Relaxed structures from a DFT study of the threading screw (c-type) dislocation in AlN (P63mc)

They can include metastable forms and reference structures, such as a clean host or a free molecule. Learned potentials proposed many of the starting structures, and made any amorphous part.

A clean dipole's atoms and cell (336 Al and 336 N atoms), relaxed in r2SCAN:
672
Lattice="17.1209 -18.8828 2.485 20.2658 18.8828 -2.4899 0 0 9.9566" pbc="T T T"
N 13.807 11.681 -1.461
N 16.912 11.688 -1.257
N 23.108 11.695 -1.306
Al 10.643 9.893 -1.184
N 20.008 11.695 -1.205
N 18.453 14.403 -1.062
N 21.554 14.402 -1.076
Al 26.24 9.886 -1.014
Al 24.682 7.198 -0.868
Al 13.777 9.889 -0.886
Al 23.126 9.89 -0.765
Al 24.683 12.576 -0.78
N 19.982 17.108 -0.801
Al 15.339 7.208 -0.726
Al 21.565 7.198 -0.664
Al 16.897 9.888 -0.7
Al 20.01 9.89 -0.657
Al 15.339 12.574 -0.718
Al 18.45 7.195 -0.62
Al 18.452 12.583 -0.586
Al 21.566 12.582 -0.606
Al 16.887 4.506 -0.501
Al 20 4.504 -0.473
Al 23.115 15.27 -0.462
Al 16.889 15.275 -0.443
Al 20.002 15.277 -0.389
Al 18.428 1.81 -0.22
Al 21.53 1.812 -0.237
N 30.949 1.905 -0.112
N 32.468 4.552 0.039
Al 13.792 -0.873 0.137
Al 23.082 -0.899 0.141
Al 1.281 0.89 0.081
Al 4.389 0.897 0.109
Al 35.567 0.886 0.096
Al 32.482 0.875 0.189
Al 26.174 -0.895 0.321
Al 7.486 0.899 0.284
N 9.196 -2.067 0.382
Al 34.027 3.591 0.445
N 7.565 4.517 0.356
N 29.341 4.592 0.399
N 27.868 2.062 0.473
Al 12.255 -3.689 0.642
Al 10.744 -1.372 0.647
Al 5.957 3.59 0.619
N 9.116 7.2 0.586
Al 24.645 -3.588 0.674
Al 29.431 1.385 0.726
N 9.16 1.857 0.712
Al 30.954 3.692 0.715
N 27.755 7.219 0.689
N 10.675 9.887 0.718
N 7.469 -4.527 0.843
N 27.856 -1.857 0.784
N 29.373 -4.52 0.945
N 10.684 4.519 0.866
N 26.167 4.536 0.924
N 12.24 7.203 0.928
N 26.207 9.907 0.887
Al 10.667 -6.341 0.963
Al 7.516 6.3 0.982
N 24.645 7.21 1.033
N 13.802 9.88 1.014
Al 26.199 -6.296 1.076
Al 9.112 -3.688 1.13
Al 29.368 6.341 1.065
N 23.104 9.903 1.136
N 24.657 12.607 1.121
Al 9.063 3.633 1.246
Al 27.806 3.692 1.215
N 13.794 4.497 1.22
N 15.351 7.189 1.173
N 21.548 7.193 1.237
N 16.909 9.886 1.201
N 20.005 9.896 1.244
N 15.369 12.57 1.181
N 4.389 -4.485 1.251
N 32.482 -4.496 1.278
Al 27.751 -3.632 1.321
N 12.245 1.781 1.346
N 23.088 4.492 1.304
N 18.45 7.184 1.281
Al 27.797 9.002 1.299
N 18.46 12.599 1.315
N 21.557 12.603 1.294
Al 7.531 -6.313 1.37
N 30.935 -1.78 1.406
N 16.889 4.479 1.401
N 19.99 4.481 1.429
Al 10.648 6.322 1.38
N 23.105 15.306 1.438
Al 29.334 -6.321 1.475
N 5.847 -1.795 1.489
N 24.543 1.806 1.531
Al 26.234 6.319 1.471
Al 12.209 9.001 1.476
Al 26.244 11.69 1.521
N 16.916 15.301 1.457
N 20.008 15.305 1.511
N 2.795 -1.778 1.639
N 15.317 1.771 1.618
Al 24.682 9.001 1.607
Al 13.788 11.661 1.619
N 34.006 -1.77 1.654
N 18.415 1.775 1.68
N 21.495 1.778 1.662
Al 12.213 3.62 1.74
Al 13.771 6.312 1.697
Al 15.337 8.989 1.719
Al 5.97 -3.638 1.792
Al 30.902 -3.619 1.806
Al 24.667 3.643 1.849
Al 23.119 6.31 1.778
Al 18.453 8.988 1.83
Al 21.567 8.995 1.794
Al 16.903 11.673 1.821
Al 23.127 11.689 1.771
Al 10.657 0.945 1.916
Al 16.888 6.298 1.874
Al 20.004 6.299 1.905
Al 20.012 11.685 1.872
N 13.748 -0.941 2.035
N 16.86 -0.927 1.977
N 19.954 -0.93 1.987
N 23.016 -0.948 2.035
Al 29.345 -0.945 1.979
N 1.261 0.929 1.981
N 4.328 0.947 2.005
N 35.552 0.928 1.997
Al 15.32 3.609 2.003
Al 18.454 14.377 2.015
Al 21.565 14.378 2.001
N 25.93 -0.934 2.1
N 32.44 0.943 2.085
N 7.256 0.952 2.07
Al 18.435 3.605 2.094
Al 21.548 3.612 2.058
N 18.419 -14.374 2.331
N 15.31 -3.621 2.304
N 18.425 -3.622 2.25
N 21.539 -3.635 2.325
Al 4.299 -0.902 2.318
Al 32.441 -0.919 2.322
Al 7.06 -0.741 2.322
Al 25.779 0.762 2.347
Al 13.75 0.921 2.273
Al 23.001 0.9 2.348
N 34.005 3.622 2.345
Al 19.996 17.073 2.277
N 15.3 -14.373 2.357
N 16.87 -6.309 2.445
N 10.645 -0.994 2.386
Al 1.258 -0.907 2.363
Al 35.552 -0.911 2.371
Al 16.861 0.912 2.351
Al 19.955 0.907 2.369
N 21.549 -14.368 2.46
N 16.866 -11.688 2.478
N 19.989 -11.685 2.526
N 18.43 -8.998 2.517
N 19.989 -6.314 2.468
N 12.197 -3.638 2.535
N 29.339 0.996 2.461
N 5.97 3.666 2.513
N 13.752 -11.673 2.581
N 15.312 -8.998 2.556
N 21.551 -9 2.627
N 13.753 -6.319 2.572
N 23.108 -6.321 2.643
N 24.658 -3.663 2.566
N 30.896 3.64 2.606
N 23.114 -11.682 2.732
N 12.189 -8.992 2.74
Al 15.314 -1.782 2.691
Al 18.41 -1.79 2.66
Al 21.492 -1.799 2.706
Al 2.802 1.798 2.685
Al 34.008 1.783 2.729
Al 16.862 -15.295 2.843
N 10.628 -11.652 2.827
Al 24.567 -1.818 2.849
Al 5.877 1.825 2.811
Al 19.969 -15.292 2.882
N 24.675 -8.998 2.875
N 10.623 -6.316 2.86
Al 16.874 -4.489 2.92
Al 19.976 -4.494 2.935
Al 12.235 -1.79 2.921
N 7.552 6.314 2.884
Al 18.422 -12.596 3.034
N 9.056 -8.982 3.043
N 26.234 -6.314 2.978
N 9.041 -3.624 3.007
Al 30.929 1.792 2.987
N 29.326 6.319 2.962
Al 15.316 -12.595 3.062
Al 16.875 -9.897 3.106
Al 19.979 -9.894 3.145
Al 15.327 -7.198 3.113
Al 18.427 -7.193 3.064
Al 13.779 -4.505 3.056
Al 23.08 -4.502 3.099
N 27.742 3.627 3.092
N 9.142 3.712 3.126
Al 32.478 4.507 3.119
Al 12.216 -12.561 3.238
Al 21.529 -12.592 3.163
Al 13.769 -9.889 3.216
Al 21.532 -7.195 3.167
N 27.83 -3.713 3.201
N 27.764 8.991 3.199
Al 23.087 -9.891 3.332
Al 12.215 -7.199 3.315
N 7.495 -6.282 3.272
N 10.694 6.336 3.279
Al 24.64 -7.199 3.418
N 29.377 -6.34 3.374
Al 10.654 -4.512 3.397
Al 7.489 4.525 3.437
N 26.202 6.29 3.372
N 12.242 9.003 3.376
N 26.206 11.683 3.421
Al 10.654 -9.875 3.46
Al 26.176 -4.522 3.511
Al 29.353 4.514 3.482
N 24.656 8.989 3.508
N 13.807 11.681 3.518
Al 26.202 -9.888 3.637
Al 9.093 -7.194 3.648
Al 9.113 -1.83 3.582
N 12.287 3.652 3.634
N 13.807 6.312 3.597
N 15.358 8.991 3.619
N 30.973 -3.653 3.7
N 5.934 -3.567 3.688
N 10.813 1.14 3.694
Al 27.802 1.832 3.665
N 24.637 3.573 3.747
N 23.1 6.283 3.679
Al 9.078 7.209 3.663
N 18.458 8.985 3.731
N 21.557 8.989 3.695
N 16.912 11.688 3.721
N 23.108 11.695 3.673
Al 27.761 -7.205 3.776
N 29.505 -1.14 3.757
N 16.903 6.283 3.775
N 20.003 6.281 3.805
Al 27.797 7.198 3.767
Al 10.643 9.893 3.795
N 20.008 11.695 3.773
Al 7.543 -4.5 3.928
Al 9.42 2.118 3.941
N 15.352 3.583 3.903
N 18.453 14.403 3.916
N 21.554 14.402 3.903
Al 29.387 -4.593 4.03
Al 28.126 -2.128 4.02
N 18.446 3.579 3.994
N 21.544 3.578 3.958
Al 26.242 4.504 4.008
Al 10.697 4.591 3.951
Al 12.221 7.225 4.008
Al 26.24 9.886 3.965
N 7.437 -0.852 4.059
N 26.138 0.856 4.094
Al 24.682 7.198 4.111
Al 13.777 9.889 4.093
N 4.373 -0.875 4.209
N 32.499 -0.867 4.214
N 13.81 0.87 4.165
N 16.885 0.878 4.25
N 23.075 0.874 4.241
Al 23.126 9.89 4.213
Al 24.683 12.576 4.198
N 19.982 17.108 4.177
Al 4.421 -4.507 4.328
N 1.276 -0.876 4.26
N 35.572 -0.877 4.27
N 19.977 0.875 4.267
Al 13.791 4.543 4.301
Al 15.339 7.208 4.252
Al 21.565 7.198 4.314
Al 16.897 9.888 4.279
Al 20.01 9.89 4.321
Al 15.339 12.574 4.26
Al 32.481 -4.541 4.359
Al 12.259 1.874 4.447
Al 23.119 4.509 4.38
Al 18.45 7.195 4.358
Al 18.452 12.583 4.392
Al 21.566 12.582 4.372
Al 30.953 -1.872 4.507
Al 16.887 4.506 4.478
Al 20 4.504 4.505
Al 16.889 15.275 4.535
Al 23.115 15.269 4.517
Al 5.954 -1.833 4.587
N 15.317 -1.82 4.592
N 18.423 -1.82 4.56
N 21.531 -1.827 4.603
N 2.836 1.825 4.582
Al 24.651 1.834 4.629
N 34.005 1.822 4.63
Al 20.002 15.277 4.59
N 16.856 -15.262 4.744
N 24.656 -1.852 4.727
Al 2.831 -1.813 4.718
Al 34.017 -1.814 4.73
Al 15.326 1.816 4.694
Al 21.53 1.812 4.741
N 5.962 1.85 4.689
N 19.971 -15.25 4.783
N 16.872 -4.51 4.821
N 19.991 -4.512 4.836
N 12.265 -1.9 4.8
Al 18.428 1.81 4.758
N 18.425 -12.572 4.935
N 30.949 1.905 4.867
N 15.305 -12.576 4.963
N 16.872 -9.891 5.007
N 19.991 -9.884 5.046
N 15.319 -7.21 5.013
N 18.432 -7.199 4.966
N 13.775 -4.548 4.955
N 23.121 -4.516 5.001
N 32.468 4.552 5.017
N 12.186 -12.561 5.136
N 21.544 -12.562 5.064
N 13.752 -9.89 5.115
N 21.556 -7.2 5.069
Al 13.792 -0.873 5.115
Al 16.875 -0.885 5.054
Al 19.974 -0.891 5.066
Al 23.082 -0.899 5.119
Al 1.281 0.89 5.059
Al 4.389 0.897 5.088
Al 35.567 0.886 5.075
Al 16.839 -17.093 5.155
N 23.115 -9.886 5.234
N 12.197 -7.223 5.213
Al 32.482 0.875 5.167
N 24.681 -7.203 5.32
N 10.646 -4.59 5.29
Al 18.43 -3.588 5.327
Al 26.174 -0.895 5.299
Al 7.486 0.898 5.261
N 7.565 4.516 5.334
Al 15.308 -14.395 5.434
Al 18.411 -14.39 5.408
N 10.622 -9.883 5.359
N 26.256 -4.518 5.409
Al 15.33 -3.589 5.381
Al 21.536 -3.591 5.403
N 9.195 -2.067 5.361
Al 34.027 3.591 5.423
N 29.341 4.592 5.377
Al 21.514 -14.378 5.536
N 26.238 -9.89 5.538
N 9.053 -7.209 5.548
Al 16.878 -6.29 5.522
Al 19.983 -6.289 5.546
N 27.868 2.062 5.451
Al 16.869 -11.694 5.556
Al 19.973 -11.686 5.602
Al 15.325 -8.998 5.634
Al 18.427 -8.989 5.594
Al 12.255 -3.689 5.621
Al 10.744 -1.373 5.626
Al 5.957 3.59 5.597
N 9.116 7.2 5.564
Al 13.767 -11.689 5.66
Al 21.534 -8.987 5.705
N 27.801 -7.202 5.677
Al 13.78 -6.32 5.652
Al 23.091 -6.289 5.721
Al 24.645 -3.588 5.652
Al 29.431 1.385 5.704
N 9.16 1.856 5.689
Al 30.954 3.692 5.693
N 27.755 7.219 5.668
N 10.675 9.887 5.696
Al 23.08 -11.68 5.809
Al 12.215 -9.004 5.819
N 7.469 -4.527 5.821
N 27.856 -1.857 5.762
N 10.684 4.519 5.844
Al 10.651 -11.68 5.906
Al 10.667 -6.341 5.941
N 29.373 -4.52 5.923
N 26.167 4.536 5.902
N 12.24 7.203 5.906
N 26.207 9.907 5.866
Al 24.645 -8.988 5.952
Al 7.516 6.299 5.961
Al 29.369 6.341 6.044
N 24.645 7.21 6.011
N 13.802 9.88 5.992
Al 9.09 -8.998 6.12
Al 26.199 -6.296 6.055
Al 9.112 -3.688 6.108
N 23.104 9.903 6.115
N 24.657 12.607 6.1
N 4.389 -4.486 6.23
Al 9.063 3.632 6.224
Al 27.806 3.692 6.193
N 13.794 4.497 6.198
N 15.351 7.189 6.151
N 21.548 7.193 6.216
N 16.909 9.886 6.179
N 20.005 9.896 6.223
N 15.369 12.57 6.159
Al 7.531 -6.313 6.348
N 32.482 -4.496 6.256
Al 27.751 -3.632 6.3
N 12.244 1.78 6.324
N 23.088 4.492 6.282
N 18.45 7.184 6.259
Al 27.797 9.002 6.277
N 18.46 12.599 6.293
N 21.557 12.603 6.273
N 30.935 -1.78 6.384
N 16.889 4.479 6.379
N 19.99 4.481 6.407
Al 10.648 6.322 6.358
Al 26.234 6.319 6.449
N 16.916 15.301 6.435
N 23.105 15.306 6.416
Al 29.334 -6.321 6.454
N 5.846 -1.796 6.468
N 24.543 1.806 6.509
Al 12.209 9.001 6.454
Al 26.244 11.69 6.499
N 20.008 15.305 6.489
N 2.795 -1.778 6.617
N 34.006 -1.77 6.632
N 15.317 1.771 6.596
N 21.495 1.778 6.64
Al 24.682 9.001 6.585
Al 13.788 11.661 6.598
N 18.415 1.775 6.659
Al 12.213 3.62 6.718
Al 13.771 6.312 6.676
Al 15.337 8.989 6.697
Al 23.127 11.689 6.75
Al 5.97 -3.638 6.77
Al 30.902 -3.619 6.784
Al 24.667 3.643 6.827
Al 23.119 6.31 6.756
Al 18.453 8.988 6.808
Al 21.567 8.995 6.772
Al 16.903 11.673 6.799
Al 20.012 11.685 6.85
Al 10.656 0.944 6.896
Al 16.888 6.298 6.852
Al 20.004 6.299 6.883
N 13.748 -0.941 7.013
N 16.86 -0.927 6.955
N 19.954 -0.93 6.965
N 23.016 -0.948 7.013
Al 29.345 -0.946 6.957
N 1.261 0.929 6.959
N 4.328 0.947 6.984
N 35.551 0.928 6.976
N 7.254 0.951 7.047
Al 15.32 3.609 6.981
Al 21.548 3.612 7.036
Al 18.454 14.377 6.993
Al 21.565 14.378 6.979
N 16.847 -17.064 7.054
N 25.93 -0.934 7.079
N 32.44 0.942 7.064
Al 18.435 3.605 7.072
N 18.425 -3.622 7.229
N 15.3 -14.373 7.335
N 18.419 -14.374 7.309
N 15.31 -3.621 7.282
N 21.539 -3.635 7.303
Al 1.258 -0.907 7.341
Al 4.299 -0.902 7.296
Al 32.441 -0.919 7.3
Al 35.552 -0.911 7.35
Al 7.06 -0.741 7.299
Al 25.779 0.762 7.326
Al 13.751 0.92 7.251
Al 16.861 0.912 7.329
Al 19.955 0.907 7.348
Al 23.001 0.9 7.326
N 34.005 3.622 7.323
Al 19.996 17.073 7.255
N 21.549 -14.368 7.438
N 16.87 -6.309 7.423
N 19.989 -6.314 7.447
N 10.645 -0.994 7.365
N 29.339 0.996 7.439
N 16.866 -11.688 7.457
N 19.989 -11.685 7.504
N 15.312 -8.998 7.534
N 18.43 -8.998 7.496
N 24.658 -3.663 7.545
N 12.197 -3.638 7.513
N 5.97 3.666 7.491
N 13.752 -11.673 7.559
N 21.551 -9 7.606
N 13.753 -6.319 7.551
N 23.108 -6.321 7.621
Al 18.41 -1.79 7.639
N 30.896 3.64 7.585
N 23.115 -11.683 7.71
N 12.189 -8.992 7.718
Al 15.314 -1.782 7.669
Al 21.492 -1.799 7.684
Al 2.802 1.798 7.663
Al 34.008 1.783 7.707
Al 16.862 -15.295 7.821
N 10.628 -11.652 7.805
N 10.623 -6.316 7.839
Al 24.567 -1.818 7.828
Al 5.878 1.825 7.789
Al 19.969 -15.292 7.86
N 24.675 -8.998 7.853
Al 16.874 -4.489 7.898
Al 19.976 -4.494 7.913
Al 12.235 -1.79 7.899
N 7.552 6.314 7.862
N 29.326 6.319 7.941
Al 15.316 -12.595 8.04
Al 18.422 -12.596 8.012
N 9.056 -8.982 8.021
Al 18.427 -7.193 8.043
N 26.234 -6.314 7.956
Al 13.779 -4.505 8.035
N 9.041 -3.624 7.985
Al 30.929 1.792 7.965
Al 21.529 -12.592 8.142
Al 16.875 -9.897 8.084
Al 19.979 -9.894 8.123
Al 15.327 -7.198 8.091
Al 21.533 -7.195 8.145
Al 23.081 -4.502 8.077
N 27.742 3.627 8.07
N 9.142 3.711 8.104
Al 32.478 4.507 8.097
Al 12.216 -12.561 8.216
Al 13.769 -9.889 8.194
N 27.83 -3.713 8.179
N 27.764 8.991 8.177
Al 23.087 -9.891 8.311
Al 12.215 -7.199 8.293
N 7.495 -6.282 8.25
N 10.694 6.336 8.257
Al 10.654 -9.875 8.438
Al 24.64 -7.199 8.396
N 29.377 -6.34 8.353
Al 10.654 -4.512 8.375
Al 7.49 4.525 8.415
N 26.202 6.29 8.35
N 12.242 9.003 8.354
N 26.206 11.683 8.399
Al 26.175 -4.522 8.489
Al 29.353 4.514 8.46
N 24.656 8.989 8.486
Al 26.202 -9.888 8.615
Al 9.093 -7.194 8.626
Al 9.113 -1.83 8.56
Al 27.802 1.832 8.643
N 12.287 3.652 8.612
N 13.807 6.312 8.575
Al 9.078 7.209 8.642
N 15.358 8.991 8.597
N 30.973 -3.653 8.678
N 5.934 -3.567 8.667
N 29.505 -1.14 8.734
N 10.813 1.138 8.674
N 24.637 3.573 8.725
N 23.1 6.283 8.658
Al 27.796 7.198 8.745
N 18.458 8.985 8.709
N 21.557 8.989 8.673
Al 27.761 -7.205 8.755
N 16.903 6.283 8.753
N 20.003 6.281 8.784
Al 7.543 -4.5 8.906
Al 9.421 2.119 8.921
N 15.352 3.583 8.881
N 21.544 3.578 8.936
Al 10.697 4.591 8.929
Al 29.387 -4.593 9.009
Al 28.126 -2.128 8.998
N 7.438 -0.851 9.036
N 18.446 3.579 8.972
Al 26.242 4.504 8.987
Al 12.221 7.225 8.986
N 13.811 0.87 9.143
N 26.138 0.856 9.073
N 1.276 -0.876 9.238
N 4.373 -0.875 9.187
N 32.498 -0.867 9.192
N 35.572 -0.877 9.248
N 16.885 0.878 9.228
N 19.977 0.875 9.245
N 23.075 0.874 9.219
Al 4.421 -4.507 9.306
Al 32.481 -4.541 9.337
Al 13.791 4.543 9.279
Al 12.26 1.874 9.425
Al 23.119 4.509 9.358
Al 30.952 -1.872 9.485
N 18.423 -1.82 9.538
Al 5.955 -1.832 9.566
N 15.317 -1.82 9.57
N 21.531 -1.827 9.581
N 2.836 1.825 9.56
Al 24.651 1.834 9.607
N 34.005 1.822 9.608
N 16.856 -15.262 9.722
N 24.656 -1.852 9.705
Al 2.832 -1.813 9.696
Al 34.017 -1.814 9.708
N 5.962 1.85 9.667
Al 15.326 1.816 9.672
N 19.971 -15.25 9.761
N 16.872 -4.51 9.799
N 19.991 -4.512 9.815
N 12.265 -1.9 9.778
N 15.305 -12.576 9.941
N 18.425 -12.572 9.913
N 18.432 -7.199 9.944
N 13.775 -4.548 9.933
N 21.544 -12.562 10.042
N 16.872 -9.891 9.985
N 19.991 -9.884 10.025
N 15.319 -7.21 9.991
N 21.556 -7.2 10.047
N 23.121 -4.516 9.98
Al 16.875 -0.885 10.032
Al 19.974 -0.891 10.044
Al 16.839 -17.093 10.133
N 12.186 -12.561 10.114
N 13.752 -9.89 10.093
N 23.115 -9.886 10.212
N 12.197 -7.223 10.192
N 10.622 -9.883 10.337
N 24.681 -7.203 10.298
N 10.646 -4.59 10.269
Al 18.43 -3.588 10.306
Al 15.308 -14.395 10.412
Al 18.411 -14.39 10.386
N 26.256 -4.518 10.387
Al 15.33 -3.589 10.359
Al 21.536 -3.591 10.381
Al 21.514 -14.378 10.514
Al 16.869 -11.694 10.534
N 26.238 -9.89 10.516
N 9.053 -7.209 10.526
Al 16.878 -6.29 10.5
Al 19.983 -6.289 10.524
Al 13.767 -11.689 10.638
Al 19.973 -11.686 10.581
Al 15.325 -8.998 10.612
Al 18.427 -8.989 10.573
Al 13.78 -6.32 10.631
Al 21.534 -8.987 10.683
N 27.801 -7.202 10.655
Al 23.091 -6.289 10.7
Al 23.08 -11.68 10.787
Al 12.215 -9.004 10.797
Al 10.651 -11.68 10.884
Al 24.645 -8.988 10.931
Al 9.09 -8.998 11.098
N 16.847 -17.064 12.032
